Relaxed surfaces of InGe2Te3 (Immm)

Miller indices refer to the conventional cell with roughly a = 4.3 Å, b = 6.0 Å, c = 13.1 Å. A slab's termination, or an adsorbate's site, needn't be the most stable one. Unless it was free, the lattice is the bulk crystal's, which may come from another functional.

A (103) slab (10 Ge, 5 In and 15 Te atoms), relaxed in r2SCAN+rVV10 with the first 6 atoms held:
30
Lattice="5.9821 0 0 -2.991 9.0664 0 0 0 26.5686" pbc="T T F"
Te 0 3.091 13.214
Ge 0 0.138 13.282
Ge 2.991 3.164 13.286
In 0 6.184 13.284
Te 2.991 6.184 13.284
Te 2.991 0.211 13.355
Te 3.088 0.006 7.11
Te -0.086 3.025 7.173
Te 3.098 6.171 7.227
In 2.884 3.154 7.37
Ge -0.111 6.243 7.386
Ge 5.832 0.172 7.454
Ge -0.093 3.143 10.102
Te 0.069 6.091 10.132
Ge 2.925 6.162 10.06
In 2.907 0.148 10.201
Te 5.917 0.092 10.241
Te 3.042 3.196 10.364
Te 5.931 0.105 16.204
Te 3.056 3.209 16.328
In 0.084 3.154 16.368
Te -0.069 6.277 16.437
Ge 3.084 0.158 16.467
Ge 3.057 6.207 16.509
Ge 3.141 3.13 19.115
In 0.107 0.148 19.199
Ge 0.111 6.125 19.182
Te 2.884 6.197 19.342
Te 3.077 0.277 19.396
Te -0.097 3.296 19.459

A (010) slab (10 Ge, 5 In and 15 Te atoms), relaxed in r2SCAN+rVV10 with the first 6 atoms held:
30
Lattice="4.2492 0 0 0 12.8957 0 0 0 26.3041" pbc="T T F"
In 0 0 13.152
Te 2.125 2.25 13.152
Ge 0 4.301 13.152
Te 2.125 6.448 13.152
Ge 0 8.594 13.152
Te 2.125 10.646 13.152
In 0 0 7.101
Te 2.125 2.284 7.123
Te 2.125 6.448 7.096
Te 2.125 10.612 7.123
Ge 0 4.343 7.407
Ge 0 8.553 7.407
Ge 2.125 2.085 9.965
Ge 2.125 10.81 9.965
Te 0 0 10.095
In 2.125 6.448 10.061
Te 0 4.24 10.167
Te 0 8.655 10.167
Te 0 4.24 16.137
Te 0 8.655 16.137
Te 0 0 16.21
In 2.125 6.448 16.243
Ge 2.125 2.085 16.339
Ge 2.125 10.81 16.339
Ge 0 4.343 18.898
Ge 0 8.553 18.898
In 0 0 19.203
Te 2.125 2.284 19.181
Te 2.125 6.448 19.208
Te 2.125 10.612 19.181

A (011) slab (12 Ge, 6 In and 18 Te atoms), relaxed in r2SCAN+rVV10 with the first 18 atoms held:
36
Lattice="7.4185 0 0 -2.4338 8.1424 0 0 0 30.6199" pbc="T T F"
Te 3.759 3.341 11.65
Te 2.542 7.412 11.65
In 2.412 0.721 12.597
In 1.195 4.792 12.597
Te -0.152 2.172 13.543
Te -1.369 6.243 13.543
Ge 4.875 3.675 14.407
Ge 3.658 7.746 14.407
Te 3.618 1.081 15.31
Te 2.401 5.153 15.31
Ge 1.144 2.559 16.213
Ge -0.073 6.63 16.213
Te 6.17 4.062 17.077
Te 4.954 8.133 17.077
In 4.824 1.442 18.023
In 3.607 5.513 18.023
Te 2.26 2.893 18.97
Te 1.043 6.964 18.97
In 0.161 0.047 7.008
Te 5.009 1.517 8.121
Te 3.808 5.551 8.126
Ge 1.681 7.149 9.035
Ge 2.785 3.056 9.099
Te 1.229 0.372 9.874
Te 0.011 4.43 9.868
Ge 6.346 1.926 10.565
Ge 5.142 5.934 10.574
Ge 0.877 0.3 20.046
Ge -0.327 4.308 20.055
Te 4.79 5.862 20.745
Te 6.008 1.804 20.752
Ge 3.234 3.178 21.521
Ge 1.904 7.227 21.585
Te 2.211 0.683 22.494
Te 1.01 4.717 22.499
In -1.561 6.187 23.612

A (105) slab (10 Ge, 5 In and 15 Te atoms), relaxed in r2SCAN+rVV10 with the first 10 atoms held:
30
Lattice="5.9821 0 0 -2.991 12.4266 0 0 0 24.6313" pbc="T T F"
Ge 0 2.232 10.847
Te 2.991 2.178 10.759
Te 0 5.162 11.58
In 2.991 5.162 11.58
Ge 0 8.092 12.312
Te 2.991 8.145 12.4
Te 0 10.973 12.964
Ge 2.991 11.026 13.052
Te 0 1.529 13.784
In 2.991 1.529 13.784
Te -0.163 12.392 7.125
In 5.814 0.095 7.31
Te 0.057 2.999 8.05
Ge 2.832 2.734 8.058
Te 3.117 5.812 8.579
Ge -0.108 5.784 8.904
Te -0.011 8.831 9.322
In 2.977 8.687 9.398
Ge -0.104 11.629 9.875
Te 3.011 11.746 10.224
Te 2.874 4.465 14.62
Ge 0.032 4.536 14.783
Ge 3.14 7.627 15.148
Te -0.071 7.347 15.221
In 0.112 10.351 15.835
Te 3.089 10.286 16.096
Ge 0.091 1.089 16.538
Te 2.864 0.94 16.843
Ge 3.113 3.63 17.231
Te -0.126 3.736 17.402

A (101) slab (8 Ge, 4 In and 12 Te atoms), relaxed in r2SCAN+rVV10 with the first 8 atoms held:
24
Lattice="5.9821 0 0 -2.991 6.7889 0 0 0 29.169" pbc="T T F"
Te 2.991 2.658 12.52
Ge 0 2.756 12.552
Ge 2.991 0.044 13.895
Te 0 0.142 13.928
Te 0 4.129 15.241
In 2.991 4.129 15.241
Te 2.991 1.328 16.555
Ge 0 1.426 16.588
Te 2.991 0.04 7.168
In 0 0.039 7.272
Te 2.991 3.986 8.451
Ge 0 4.417 8.58
Ge 2.991 1.416 9.716
Te 0 1.419 9.98
In 2.991 5.413 11.102
Te 0 5.433 11.181
Ge 0 5.492 18.011
Te 2.991 5.572 17.985
Te 0 2.8 19.281
In 2.991 2.784 19.306
Ge 2.991 6.489 20.623
Te 0 6.71 20.62
Ge 0 4.193 21.67
Te 2.991 4.117 21.962

A (112) slab (10 Ge, 5 In and 15 Te atoms), relaxed in r2SCAN+rVV10 with the first 12 atoms held:
30
Lattice="7.3376 0 0 -1.2081 7.3195 0 0 0 29.137" pbc="T T F"
Te 6.107 4.86 11.747
Ge 4.877 2.15 12.257
Te 2.438 6.842 12.812
In 1.208 4.04 13.273
Te -0.022 1.239 13.734
Ge 4.877 5.931 14.289
Te 3.647 3.221 14.799
Ge 2.416 0.51 15.309
Te -0.022 5.202 15.864
In 6.085 2.401 16.325
Te 3.647 6.919 16.786
Ge 2.416 4.292 17.341
In 7.253 0.224 7.035
Te 4.955 4.606 7.714
Ge 3.863 2.111 8.383
Te 1.135 6.539 8.679
Ge -0.15 4.118 9.269
Te 6.063 1.175 9.753
In 3.645 5.766 10.145
Te 2.519 2.891 10.673
Ge 1.364 0.278 11.166
Te 1.273 1.591 17.862
Ge 5.956 6.129 18.517
Te 4.749 3.543 18.911
In 3.715 0.566 19.542
Te 1.186 5.284 19.782
Ge 0.091 2.286 20.291
Te 4.992 7.221 20.891
Ge 3.334 4.258 21.203
Te 2.322 1.811 21.797
